Relaxed point defects in Ag2BeSiO4 (Pca21)

Each is one defect in a periodic cell, named by the atoms that it adds and removes. Nearby atoms may have rearranged, and its site needn't be the most stable one. Unless it was free, the lattice is the bulk crystal's, which may come from another functional.

One interstitial Si atom (Ag32Be16O64Si17, charge +3, atomic moments summing to 0.8 μB), loosely relaxed in r2SCAN:
129
Lattice="0 -9.8231 0 -10.0413 0 0 0 0 -14.4079" pbc="T T T"
Be -7.169 -2.544 -14.384
Ag -0.063 -9.611 -14.345
O -0.903 -1.867 -13.766
O -3.903 -7.991 -13.661
O -5.818 -3.031 -13.709
O -9.051 -6.125 -13.517
Si -8.611 -4.44 -13.363
O -8.372 -2.539 -13.29
O -1.514 -6.912 -13.242
O -6.505 -7.68 -13.115
O -3.227 -2.817 -13.135
Ag -2.509 -4.916 -12.654
Ag -2.578 -9.807 -12.563
Si -4.741 -2.568 -12.558
Si -9.878 -2.272 -12.646
Si -4.972 -7.52 -12.515
Si -0.071 -7.031 -12.498
Ag -7.472 0 -12.509
O -9.964 -3.952 -12.35
O -9.703 -8.586 -12.252
O -4.963 -0.993 -12.225
O -4.726 -5.949 -12.125
Ag -6.814 -4.991 -12.085
O -9.798 -1.347 -11.357
O -4.824 -8.406 -11.168
O -4.889 -3.474 -11.206
O -10.034 -6.28 -11.07
Be -10.02 -9.609 -10.903
Ag -2.366 -2.402 -10.803
Be -5.037 -0.136 -10.823
Ag -7.61 -7.364 -10.738
Ag -2.498 -7.369 -10.725
Be -4.716 -5.028 -10.715
Be -9.916 -4.762 -10.682
Ag -7.334 -2.457 -10.734
O -1.525 -9.484 -10.352
O -6.553 -0.384 -10.224
O -8.497 -4.334 -10.054
O -3.421 -5.427 -9.953
O -6.091 -5.46 -9.866
O -1.103 -4.187 -9.851
O -8.94 -9.159 -9.784
O -3.89 -0.662 -9.78
Si -2.542 -0.035 -9.087
Si -7.614 -9.779 -9.043
Si -7.378 -4.915 -8.992
Ag -4.982 -7.393 -8.913
Si -2.319 -4.822 -8.935
Ag -9.951 -2.391 -8.902
Ag -5.079 -2.426 -8.868
Ag -0.156 -7.451 -8.848
O -2.879 -8.526 -8.216
O -8.009 -6.146 -8.159
O -8.037 -1.252 -8.166
O -6.951 -8.611 -8.11
O -1.909 -1.194 -8.11
O -1.807 -6.057 -7.979
O -6.878 -3.683 -8.032
O -2.97 -3.642 -8.047
Ag -5.107 -9.738 -7.272
Be -7.622 -7.403 -7.205
Be -2.553 -7.323 -7.164
Ag -9.942 -5.003 -7.196
Ag -4.946 -4.824 -7.24
Be -7.598 -2.459 -7.17
Ag -0.154 -0.087 -7.177
Be -2.573 -2.382 -7.136
O -9.009 -7.992 -6.528
O -3.963 -6.801 -6.507
O -8.959 -3.061 -6.481
O -3.952 -1.807 -6.431
O -6.609 -6.954 -6.005
O -6.601 -1.927 -6.005
O -1.571 -7.783 -5.924
O -1.546 -2.838 -5.923
Ag -7.619 -9.76 -5.434
Si -0.044 -7.538 -5.376
Si -5.109 -7.221 -5.402
Ag -2.592 -4.928 -5.421
Ag -7.543 -4.849 -5.431
Si -0.024 -2.618 -5.353
Si -5.131 -2.264 -5.375
Ag -2.627 -0.003 -5.417
O -4.941 -8.792 -5
O -9.857 -5.98 -4.978
O -5.074 -3.856 -5.036
O -9.847 -1.055 -4.969
O -4.947 -6.302 -4.06
O -9.834 -8.448 -4.042
O -9.833 -3.533 -4.014
O -4.94 -1.415 -3.995
Ag -7.578 -7.42 -3.768
Ag -2.622 -2.404 -3.77
Ag -2.633 -7.382 -3.735
Be -0.063 -5.08 -3.675
Be -5.173 -4.746 -3.685
Ag -7.587 -2.433 -3.665
Be -5.107 -9.677 -3.64
Be -0.035 -0.174 -3.64
O -1.612 -5.302 -3.096
O -1.533 -0.436 -2.991
O -6.578 -9.389 -2.911
O -6.651 -4.468 -2.894
O -4.033 -4.251 -2.66
O -3.92 -9.206 -2.589
O -9.045 -5.608 -2.47
O -8.99 -0.628 -2.488
Si -2.7 -4.821 -1.967
Ag -0.167 -7.547 -1.94
Ag -5.056 -7.388 -1.878
Ag -0.138 -2.493 -1.887
Si -2.58 -9.763 -1.844
Si -7.627 -5.162 -1.826
Ag -4.946 -2.336 -1.791
Si -7.627 -0.098 -1.786
O -2.035 -3.597 -1.066
O -1.934 -8.527 -0.961
O -6.897 -6.371 -1.025
O -6.978 -1.356 -0.95
O -3.034 -6.064 -0.941
O -2.996 -1.127 -0.805
O -7.993 -8.75 -0.691
O -8.009 -4.098 -0.551
Ag -0.559 -5.201 -0.524
Be -7.27 -7.529 -0.061
Ag -4.97 -5.037 -0.066
Ag -5.127 -0.033 -0.078
Be -2.608 -7.379 -0.014
Be -2.347 -2.354 -0.01

O in place of one Ag atom (Ag31Be16O65Si16, charge +1), loosely relaxed in r2SCAN:
128
Lattice="0 -9.8231 0 -10.0413 0 0 0 0 -14.4079" pbc="T T T"
Ag -4.935 -4.967 -14.381
Be -7.417 -2.52 -14.367
Ag -4.909 -0.1 -14.377
Be -7.354 -7.33 -14.287
Be -2.449 -7.294 -14.327
Be -2.408 -2.395 -14.349
O -1.046 -1.825 -13.694
O -6.062 -8.027 -13.638
O -1.065 -6.704 -13.648
O -6.064 -3.115 -13.645
O -8.441 -6.895 -13.209
O -3.446 -2.874 -13.165
O -8.438 -1.981 -13.236
O -3.439 -7.802 -13.134
Ag -2.155 -9.764 -12.858
Si -9.935 -7.214 -12.601
Si -9.93 -2.249 -12.623
Ag -7.523 -9.769 -12.513
Si -4.942 -7.551 -12.524
Ag -2.407 -4.916 -12.509
Ag -7.481 -4.831 -12.518
Si -4.943 -2.621 -12.54
O -0.045 -8.776 -12.209
O -5.156 -5.973 -12.191
O -0.035 -3.837 -12.233
O -5.174 -1.053 -12.189
O -5.145 -8.428 -11.17
O -0.067 -6.31 -11.24
O -5.13 -3.516 -11.19
O -0.067 -1.399 -11.236
Be -9.989 -9.653 -10.857
Ag -2.389 -7.39 -10.878
Be -9.973 -4.739 -10.871
Ag -7.465 -2.426 -10.857
Ag -2.37 -2.363 -10.94
Ag -7.462 -7.354 -10.835
Be -4.976 -5.083 -10.833
Be -4.979 -0.178 -10.827
O -3.504 -5.409 -10.164
O -8.52 -4.419 -10.151
O -8.545 -9.333 -10.116
O -3.544 -0.513 -10.107
O -1.157 -9.191 -9.831
O -6.154 -5.562 -9.779
O -1.137 -4.261 -9.846
O -6.182 -0.663 -9.782
Si -2.435 -4.863 -9.053
Si -2.453 -9.787 -9.029
Ag -9.976 -7.361 -9.009
Ag -4.933 -7.385 -8.971
Si -7.473 -4.96 -9.018
Ag -9.968 -2.45 -8.999
Ag -4.931 -2.466 -8.985
Si -7.486 -0.059 -9.001
O -3.076 -8.574 -8.124
O -8.133 -6.173 -8.137
O -1.971 -6.098 -8.069
O -3.077 -3.659 -8.146
O -8.14 -1.265 -8.102
O -7.009 -8.648 -8.035
O -7.015 -3.73 -8.04
O -1.965 -1.19 -8.05
Ag -5.072 -9.769 -7.279
Ag -0.066 -4.99 -7.259
Ag -5.068 -4.831 -7.289
Be -7.666 -7.423 -7.176
Be -2.623 -7.324 -7.177
Be -7.663 -2.516 -7.151
Be -2.621 -2.412 -7.176
Ag -0.08 -0.08 -7.234
O -9.017 -7.997 -6.421
O -3.984 -6.745 -6.442
O -8.997 -3.119 -6.376
O -3.978 -1.837 -6.43
O -1.608 -7.813 -5.959
O -6.629 -6.913 -6.009
O -1.602 -2.918 -5.984
O -6.622 -2.014 -5.981
Ag -2.608 -4.952 -5.478
Ag -7.62 -9.783 -5.433
Si -5.146 -7.222 -5.385
Ag -7.598 -4.874 -5.446
Si -5.132 -2.308 -5.359
Ag -2.575 -0.084 -5.409
Si -0.114 -7.535 -5.334
Si -0.126 -2.638 -5.325
O -4.992 -8.807 -5.045
O -10.015 -5.95 -4.987
O -4.978 -3.897 -5.034
O -9.999 -1.051 -4.997
O -9.95 -8.402 -3.958
O -4.974 -6.357 -4.007
O -4.958 -1.444 -3.983
O -10.034 -3.514 -3.943
Ag -2.707 -7.368 -3.784
Be -5.065 -9.681 -3.665
Ag -7.618 -7.388 -3.717
Be -5.058 -4.78 -3.675
Ag -7.663 -2.539 -3.72
Be -0.016 -5.081 -3.633
Ag -2.599 -2.417 -3.642
Be -0.053 -0.167 -3.621
O -6.503 -9.31 -2.914
O -6.458 -4.405 -2.873
O -1.479 -0.479 -2.89
O -3.86 -9.192 -2.681
O -8.828 -5.61 -2.651
O -1.403 -5.572 -2.746
O -3.756 -4.322 -2.748
O -8.852 -0.71 -2.671
Si -7.557 -0.161 -1.895
Si -2.582 -9.758 -1.822
Ag -5.073 -7.41 -1.752
Ag -0.322 -7.218 -1.782
Si -7.564 -4.972 -1.81
Si -2.573 -4.889 -1.786
Ag -5.05 -2.535 -1.77
Ag -0.103 -2.368 -1.632
O -8.037 -8.659 -0.87
O -2.027 -8.51 -0.93
O -6.927 -6.182 -0.915
O -8.075 -3.744 -0.86
O -1.974 -3.662 -0.911
O -6.907 -1.281 -0.936
O -3.087 -1.18 -0.87
O -3.13 -6.08 -0.813
O -9.444 -8.694 -0.689
Ag -9.971 -4.793 -0.005

O in place of one Ag atom (Ag31Be16O65Si16, charge -1, atomic moments summing to 1.9 μB), loosely relaxed in r2SCAN:
128
Lattice="0 -9.8231 0 -10.0413 0 0 0 0 -14.4079" pbc="T T T"
Ag -5.079 -9.815 -14.349
Be -2.736 -7.398 -14.349
Be -7.334 -2.319 -14.264
O -9.208 -7.037 -13.936
O -0.985 -2.028 -13.754
O -4.159 -7.847 -13.637
O -6.028 -2.91 -13.49
O -3.393 -3.041 -13.314
O -1.702 -6.907 -13.162
O -6.786 -7.689 -13.122
O -8.422 -1.866 -13.059
Ag -7.928 -9.576 -12.965
Ag -2.386 -0.108 -12.797
Si -0.184 -7.337 -12.687
Ag -7.444 -4.882 -12.634
Ag -2.388 -4.866 -12.577
Si -9.932 -2.326 -12.582
Si -5.271 -7.442 -12.511
Si -4.753 -2.583 -12.523
O -9.855 -3.927 -12.276
O -0.22 -8.901 -12.248
O -4.621 -0.993 -12.158
O -5.166 -5.867 -12.119
O -9.788 -6.429 -11.394
O -5.092 -8.369 -11.182
O -0.315 -1.504 -11.227
O -4.838 -3.438 -11.129
Ag -2.683 -7.601 -10.977
Be -0.191 -9.725 -10.858
Be -9.764 -4.866 -10.949
Ag -7.373 -2.576 -10.924
Ag -7.651 -7.352 -10.769
Be -4.814 -5.034 -10.772
Be -5.035 -0.134 -10.819
Ag -2.473 -2.326 -10.664
O -3.315 -5.485 -10.243
O -8.284 -4.541 -10.233
O -6.488 -0.614 -10.217
O -8.896 -9.343 -9.999
O -1.482 -9.261 -9.94
O -0.872 -4.468 -9.89
O -3.918 -0.477 -9.65
O -5.882 -5.432 -9.572
Si -7.619 -0.085 -9.16
Si -2.241 -4.936 -9.139
Ag -0.078 -7.407 -9.034
Si -7.336 -4.981 -8.97
Ag -9.918 -2.559 -9.014
Si -2.603 -9.759 -8.858
Ag -4.87 -7.42 -8.883
Ag -5.198 -2.449 -8.9
O -2.869 -3.632 -8.396
O -7.003 -8.697 -8.25
O -8.053 -6.237 -8.202
O -8.117 -1.303 -8.185
O -1.849 -6.103 -8.053
O -3.035 -8.513 -7.891
O -7.063 -3.753 -7.924
O -1.963 -1.14 -7.949
Ag -4.753 -4.826 -7.361
Be -7.537 -7.488 -7.269
Be -2.611 -2.484 -7.262
Ag -10.037 -0.034 -7.264
Ag -5.242 -9.794 -7.198
Ag -9.969 -5.018 -7.178
Be -7.691 -2.469 -7.11
Be -2.473 -7.243 -7.034
O -4.099 -2.102 -6.664
O -8.804 -8.05 -6.355
O -9.035 -2.998 -6.357
O -6.353 -7.006 -6.284
O -3.731 -6.618 -6.179
O -1.634 -2.999 -6.072
O -6.64 -1.908 -5.963
O -1.364 -7.686 -5.941
Ag -7.477 -4.946 -5.503
Ag -2.54 -0.085 -5.462
Si -5.027 -7.218 -5.366
Si -5.149 -2.372 -5.438
Si -9.93 -7.503 -5.283
Si -0.215 -2.614 -5.338
Ag -7.497 -9.612 -5.151
Ag -2.575 -4.869 -5.218
O -4.749 -8.797 -5.042
O -5.222 -3.954 -5.036
O -0.228 -1.007 -5.027
O -9.606 -5.948 -4.878
O -4.67 -1.486 -4.151
O -5.226 -6.387 -3.968
O -0.074 -3.459 -3.953
O -9.871 -8.404 -3.919
Ag -7.673 -2.569 -3.753
Be -4.951 -9.753 -3.685
Ag -2.492 -7.581 -3.656
Be -0.03 -0.174 -3.652
Be -5.191 -4.792 -3.62
Ag -7.535 -7.092 -3.491
Be -0.007 -5.035 -3.532
Ag -2.515 -2.413 -3.535
O -6.425 -9.594 -3.089
O -1.501 -5.557 -3.034
O -8.689 -0.703 -2.884
O -6.531 -4.356 -2.753
O -3.873 -4.364 -2.763
O -1.347 -0.459 -2.719
O -3.784 -9.259 -2.64
O -8.974 -5.357 -2.349
Si -2.59 -4.976 -1.95
Si -7.561 -9.769 -1.825
Ag -5.107 -2.408 -1.847
Ag -5.156 -7.443 -1.73
Si -2.558 -0.013 -1.718
Ag -0.034 -7.822 -1.599
Si -7.67 -4.701 -1.624
O -7.361 -8.164 -1.317
Ag -9.907 -1.826 -1.282
O -1.927 -3.766 -1.081
O -3.108 -6.186 -0.984
O -3.076 -1.331 -0.897
O -8.091 -3.36 -0.811
O -6.806 -1.078 -0.842
O -9.001 -9.713 -0.702
O -2.087 -8.669 -0.686
O -7.078 -5.738 -0.502
Ag -4.89 -4.938 -0.054
Ag -0.135 -4.888 -0.099
Be -2.374 -2.551 -0.073
Be -7.635 -7.172 -0.035

O in place of one Ag atom (Ag31Be16O65Si16, charge -3), relaxed in r2SCAN:
128
Lattice="0 -9.8231 0 -10.0413 0 0 0 0 -14.4079" pbc="T T T"
Be -2.474 -7.254 -14.4
Ag -4.913 -4.936 -14.403
Be -7.474 -7.409 -14.33
Be -2.417 -2.377 -14.238
O -1.13 -6.63 -13.709
O -6.007 -2.984 -13.747
O -1.049 -1.766 -13.611
O -6.178 -8.018 -13.549
O -8.457 -2.017 -13.35
O -3.537 -7.696 -13.25
O -8.561 -6.893 -13.221
O -3.44 -2.854 -13.028
Si -0.021 -7.143 -12.611
Si -9.891 -2.274 -12.616
Ag -2.538 -9.771 -12.53
Si -4.997 -7.49 -12.54
Ag -2.481 -4.983 -12.505
Ag -7.536 -4.766 -12.51
Si -4.982 -2.558 -12.533
Ag -7.433 -0.056 -12.494
O -0.262 -8.715 -12.276
O -0.009 -3.853 -12.26
O -5.263 -5.913 -12.215
O -5.141 -0.979 -12.184
O -0.225 -6.23 -11.279
O -10.009 -1.416 -11.25
O -5.01 -8.344 -11.159
O -5.319 -3.467 -11.228
Be -9.988 -9.635 -10.926
Ag -2.335 -2.33 -10.907
Ag -7.512 -7.28 -10.819
Be -5.09 -5.02 -10.844
Be -0.001 -4.682 -10.85
Be -5.061 -0.105 -10.756
Ag -2.569 -7.437 -10.74
Ag -7.538 -2.341 -10.614
O -8.435 -9.343 -10.499
O -3.585 -5.283 -10.239
O -8.615 -4.44 -10.094
O -3.625 -0.562 -10.08
O -1.216 -9.345 -9.962
O -1.228 -4.148 -9.88
O -6.252 -5.537 -9.807
O -6.269 -0.492 -9.783
Ag -0.173 -7.1 -9.129
Si -2.511 -4.794 -9.088
Si -2.464 -0.022 -9.058
Si -7.686 -9.643 -8.976
Si -7.552 -4.976 -8.961
Ag -10.006 -2.406 -8.867
Ag -5.113 -2.372 -8.933
Ag -4.969 -7.262 -8.827
O -8.997 -8.716 -8.257
O -3.03 -8.58 -8.199
O -2.029 -6.066 -8.218
O -8.062 -1.264 -8.199
O -3.202 -3.656 -8.139
O -2.045 -1.255 -8.07
O -6.746 -8.548 -8.033
O -8.147 -6.15 -8.031
O -7.043 -3.718 -8.046
Be -8.056 -7.67 -7.463
Ag -5.085 -9.768 -7.256
Be -2.483 -7.32 -7.301
Ag -5.104 -4.846 -7.163
Be -7.692 -2.473 -7.192
Be -2.693 -2.434 -7.168
Ag -0.157 -0.206 -7.032
O -3.716 -6.786 -6.388
O -9.035 -3.023 -6.422
O -4.006 -1.783 -6.403
O -1.305 -7.846 -6.325
O -1.649 -2.973 -6.007
O -6.647 -2.023 -5.955
O -8.65 -7.83 -5.908
O -6.266 -6.594 -5.786
Ag -7.897 -5.01 -5.737
Ag -7.586 -9.804 -5.526
Ag -2.624 -9.675 -5.471
Ag -2.351 -5.097 -5.541
Si -0.174 -2.656 -5.371
Si -0.088 -7.484 -5.315
Si -4.849 -7.117 -5.26
Si -5.147 -2.277 -5.331
O -4.9 -3.834 -4.978
O -4.792 -8.722 -4.927
O -0.141 -5.905 -4.936
O -0.183 -1.071 -4.949
O -0.301 -8.392 -3.954
O -9.97 -3.477 -3.974
O -5.025 -1.377 -3.977
O -4.467 -6.286 -3.888
Ag -7.456 -7.262 -3.837
Ag -7.65 -2.66 -3.75
Ag -2.626 -2.298 -3.788
Be -5.07 -9.628 -3.61
Be -10.021 -5.05 -3.587
Be -4.828 -4.709 -3.623
Be -0.182 -0.157 -3.607
Ag -2.423 -7.378 -3.493
O -6.519 -9.217 -2.953
O -8.648 -5.517 -2.797
O -6.216 -4.438 -2.767
O -8.892 -0.557 -2.756
O -3.581 -4.139 -2.728
O -1.505 -0.586 -2.712
O -1.211 -5.391 -2.574
O -3.919 -9.262 -2.505
Si -7.623 -9.814 -1.916
Ag -5.139 -7.334 -1.784
Si -7.444 -4.965 -1.848
Si -2.621 -9.802 -1.691
Ag -9.973 -7.344 -1.738
Si -2.47 -4.802 -1.742
Ag -4.976 -2.437 -1.749
Ag -0.058 -2.426 -1.73
O -6.994 -1.226 -1.056
O -8.012 -3.71 -0.952
O -8.102 -8.612 -0.892
O -1.993 -8.542 -0.871
O -3.134 -6.055 -0.912
O -6.958 -6.165 -0.85
O -1.961 -3.642 -0.724
O -3.113 -1.169 -0.678
Ag -9.868 -4.804 -0.101
Be -7.397 -2.468 -0.071
Ag -5.11 -0.039 -0.059
Ag -9.967 -9.706 -0.028

O in place of one Ag atom (Ag31Be16O65Si16, charge -2, atomic moments summing to 0.9 μB), loosely relaxed in r2SCAN:
128
Lattice="0 -9.8231 0 -10.0413 0 0 0 0 -14.4079" pbc="T T T"
Be -7.532 -7.453 -14.355
Ag -4.878 -4.946 -14.351
Be -2.331 -2.405 -14.353
O -0.848 -1.921 -13.868
O -1.332 -6.581 -13.663
O -5.853 -2.916 -13.735
O -8.771 -6.936 -13.462
O -6.36 -8.03 -13.388
O -3.75 -7.663 -13.41
O -8.306 -1.927 -13.258
O -3.264 -2.865 -13.078
Ag -2.632 -9.725 -12.686
Si -0.138 -7.154 -12.695
Si -9.8 -2.306 -12.711
Ag -7.492 -4.978 -12.58
Si -5.098 -7.482 -12.496
Ag -2.499 -4.955 -12.522
Si -4.792 -2.542 -12.543
Ag -7.51 -9.749 -12.395
O -0.441 -8.718 -12.321
O -9.857 -3.882 -12.333
O -4.855 -0.954 -12.187
O -5.327 -5.907 -12.129
O -0.115 -1.432 -11.391
O -0.203 -6.252 -11.33
O -5.079 -3.434 -11.216
O -4.921 -8.366 -11.143
Be -0.117 -9.691 -11.004
Be -9.92 -4.706 -10.944
Ag -2.351 -2.226 -10.888
Be -4.977 -5.006 -10.799
Ag -7.451 -2.501 -10.795
Be -5.055 -0.121 -10.764
Ag -2.6 -7.538 -10.745
O -8.672 -9.272 -10.465
O -3.424 -5.355 -10.287
O -8.451 -4.546 -10.208
O -6.472 -0.527 -10.073
O -1.359 -9.436 -9.975
O -1.082 -4.17 -9.964
O -3.811 -0.614 -9.782
Ag -9.805 -7.378 -9.563
O -5.994 -5.378 -9.605
Si -2.341 -4.853 -9.162
Si -7.733 -9.667 -9.101
Si -7.439 -4.981 -8.992
Ag -9.994 -2.382 -9.047
Ag -4.911 -7.334 -8.878
Ag -5.265 -2.436 -8.904
Si -2.537 -0.048 -8.936
O -1.798 -6.136 -8.297
O -8.138 -1.24 -8.264
O -9.015 -8.668 -8.2
O -6.735 -8.639 -8.198
O -3.006 -3.734 -8.186
O -2.968 -8.563 -8.061
O -8.104 -6.206 -8.139
O -7.183 -3.726 -7.967
O -2.043 -1.246 -7.935
Be -7.858 -7.673 -7.464
Ag -5.139 -9.799 -7.253
Be -2.276 -7.335 -7.25
Ag -0.003 -5.024 -7.264
Ag -4.829 -4.895 -7.316
Be -7.817 -2.456 -7.211
Be -2.734 -2.486 -7.171
Ag -0.095 -0.245 -7.049
O -4.197 -2 -6.578
O -9.224 -2.953 -6.483
O -1.033 -7.854 -6.365
O -5.992 -6.717 -6.322
O -3.356 -6.815 -6.126
O -6.804 -2.004 -5.959
O -8.411 -7.833 -5.884
O -1.781 -2.942 -5.865
Ag -7.497 -5.018 -5.664
Ag -2.554 -9.664 -5.496
Ag -7.567 -0.002 -5.459
Si -4.775 -7.172 -5.378
Ag -2.407 -4.996 -5.405
Si -5.287 -2.355 -5.414
Si -9.917 -7.505 -5.298
Si -0.266 -2.616 -5.315
O -4.726 -8.78 -5.029
O -9.916 -5.909 -4.958
O -5.258 -3.932 -5.045
O -0.27 -1.033 -4.928
O -5.001 -1.439 -4.091
O -9.962 -3.473 -3.97
O -0.138 -8.375 -3.935
O -4.829 -6.359 -3.949
Ag -7.313 -7.155 -3.789
Be -5.034 -9.68 -3.695
Be -4.988 -4.758 -3.674
Ag -7.667 -2.718 -3.683
Ag -2.722 -2.155 -3.721
Ag -2.439 -7.449 -3.556
Be -9.968 -5.057 -3.591
Be -0.13 -0.139 -3.58
O -6.475 -9.263 -3.045
O -3.616 -4.218 -2.982
O -1.276 -5.467 -2.752
O -8.819 -0.622 -2.824
O -8.664 -5.481 -2.668
O -6.244 -4.389 -2.665
O -1.428 -0.542 -2.658
O -3.877 -9.305 -2.583
Si -7.558 -0.037 -1.977
Si -2.532 -4.83 -1.93
Si -2.598 -9.782 -1.689
Ag -5.126 -7.447 -1.742
Ag -10.017 -7.34 -1.705
Si -7.437 -4.962 -1.72
Ag -4.88 -2.47 -1.74
Ag -9.966 -2.436 -1.728
O -3.206 -6.045 -1.055
O -6.929 -1.269 -1.106
O -8.056 -8.651 -0.984
O -2.035 -3.632 -0.959
O -2.028 -8.492 -0.88
O -6.9 -6.215 -0.822
O -7.961 -3.758 -0.744
O -3.081 -1.132 -0.655
Ag -0.007 -4.81 -0.184
Ag -9.909 -9.693 -0.059
Be -2.604 -7.212 -0.047
Be -7.29 -2.455 -0.001
Ag -5.197 -0.015 -0.015

O in place of one Be atom (Ag32Be15O65Si16, charge -2), loosely relaxed in r2SCAN:
128
Lattice="0 -9.8231 0 -10.0413 0 0 0 0 -14.4079" pbc="T T T"
Be -2.356 -2.489 -14.364
Be -7.357 -2.428 -14.36
Be -2.598 -7.382 -14.283
Ag -5.048 -0.028 -14.307
O -8.868 -6.613 -13.985
O -0.825 -2.237 -13.908
O -5.916 -2.921 -13.745
O -6.477 -7.837 -13.582
O -3.819 -7.84 -13.33
O -1.405 -6.81 -13.285
O -3.342 -2.896 -13.113
O -8.376 -2.056 -13.141
O -9.692 -8.805 -12.869
Si -9.902 -7.216 -12.863
Ag -7.432 -4.939 -12.699
Si -9.847 -2.642 -12.698
Si -5.22 -7.474 -12.605
Si -4.85 -2.549 -12.562
Ag -7.558 -9.741 -12.5
Ag -2.361 -4.85 -12.494
O -9.642 -4.25 -12.438
O -5.32 -5.886 -12.21
O -5.022 -0.997 -12.131
Ag -1.017 -9.756 -11.448
O -9.576 -6.576 -11.39
O -0.449 -2.119 -11.33
O -5.362 -8.344 -11.227
O -5.156 -3.469 -11.241
Ag -2.567 -7.462 -11.139
Be -9.766 -5 -10.966
Be -5.026 -5.029 -10.852
Ag -7.424 -2.443 -10.879
Ag -7.513 -7.31 -10.845
Be -4.987 -0.061 -10.803
Ag -2.601 -2.221 -10.715
O -8.843 -0.519 -10.438
O -3.583 -5.436 -10.227
O -1.074 -4.769 -10.165
O -8.555 -4.433 -9.978
O -3.568 -0.183 -10.048
O -6.13 -5.439 -9.712
O -6.077 -0.581 -9.695
O -8.425 -9.144 -9.639
O -1.368 -8.69 -9.48
Si -2.382 -4.925 -9.238
Ag -9.865 -2.453 -9.136
Ag -4.972 -7.288 -9.018
Ag -5.046 -2.548 -9.028
Ag -9.89 -7.217 -8.874
Si -7.452 -4.936 -8.902
Si -2.618 -9.486 -8.846
Si -7.234 -0.021 -8.733
O -2.775 -3.478 -8.567
O -8.028 -6.177 -8.001
O -2.107 -5.99 -8.023
O -3.382 -8.416 -7.873
O -7.002 -3.723 -7.905
O -2.116 -0.928 -7.926
O -6.755 -8.576 -7.831
O -7.908 -1.166 -7.814
Ag -10.03 -0.126 -7.469
Ag -4.884 -4.842 -7.393
Be -2.636 -2.375 -7.368
Ag -0.182 -4.929 -7.27
Be -2.685 -7.186 -7.064
Be -7.55 -7.407 -7.024
Be -7.638 -2.529 -7.015
Ag -5.006 -0.01 -6.929
O -4.175 -2.157 -6.758
O -8.92 -8.038 -6.362
O -9.081 -3.063 -6.422
O -3.912 -6.547 -6.192
O -1.669 -2.841 -6.153
O -1.537 -7.766 -6.048
O -6.563 -6.924 -5.831
O -6.647 -2.167 -5.76
Si -0.074 -7.525 -5.367
Ag -7.673 -4.873 -5.352
Si -0.237 -2.575 -5.413
Si -5.072 -2.44 -5.416
Ag -2.475 -0.106 -5.429
Ag -7.628 -9.772 -5.345
Ag -2.585 -4.81 -5.294
Si -5.069 -7.14 -5.206
O -9.915 -5.944 -5
O -4.886 -3.991 -5.002
O -0.084 -1.004 -5.016
O -4.721 -8.703 -4.905
O -4.594 -1.442 -4.21
O -10.023 -8.387 -3.98
O -0.197 -3.479 -4.048
O -5.039 -6.343 -3.798
Be -4.972 -9.757 -3.686
Be -0.161 -5.067 -3.652
Ag -7.753 -2.398 -3.693
Ag -2.577 -7.567 -3.643
Ag -7.644 -7.292 -3.588
Be -5.164 -4.76 -3.606
Be -0.125 -0.137 -3.626
Ag -2.548 -2.491 -3.483
O -6.519 -9.657 -3.221
O -6.661 -4.331 -3.102
O -1.668 -5.469 -3.033
O -1.539 -0.431 -2.856
O -9.03 -5.387 -2.552
O -4.048 -4.292 -2.551
O -8.945 -0.635 -2.646
O -3.975 -9.321 -2.471
Si -7.567 -0.035 -1.978
Si -2.725 -4.963 -1.874
Si -7.636 -4.832 -1.884
Ag -10.028 -2.583 -1.799
Ag -5.074 -2.338 -1.752
Si -2.615 -9.815 -1.703
Ag -5.125 -7.504 -1.688
Ag -0.174 -7.449 -1.737
O -7.934 -8.43 -1.317
O -6.873 -6.044 -1.106
O -2.072 -3.756 -1.013
O -3.143 -6.187 -0.891
O -7.969 -3.607 -0.878
O -6.976 -1.11 -0.907
O -2.026 -8.573 -0.831
O -3.01 -1.26 -0.77
Ag -0.261 -4.918 -0.291
Ag -10.035 -0.18 -0.292
Be -7.552 -7.267 -0.249
Ag -4.985 -4.954 -0.02
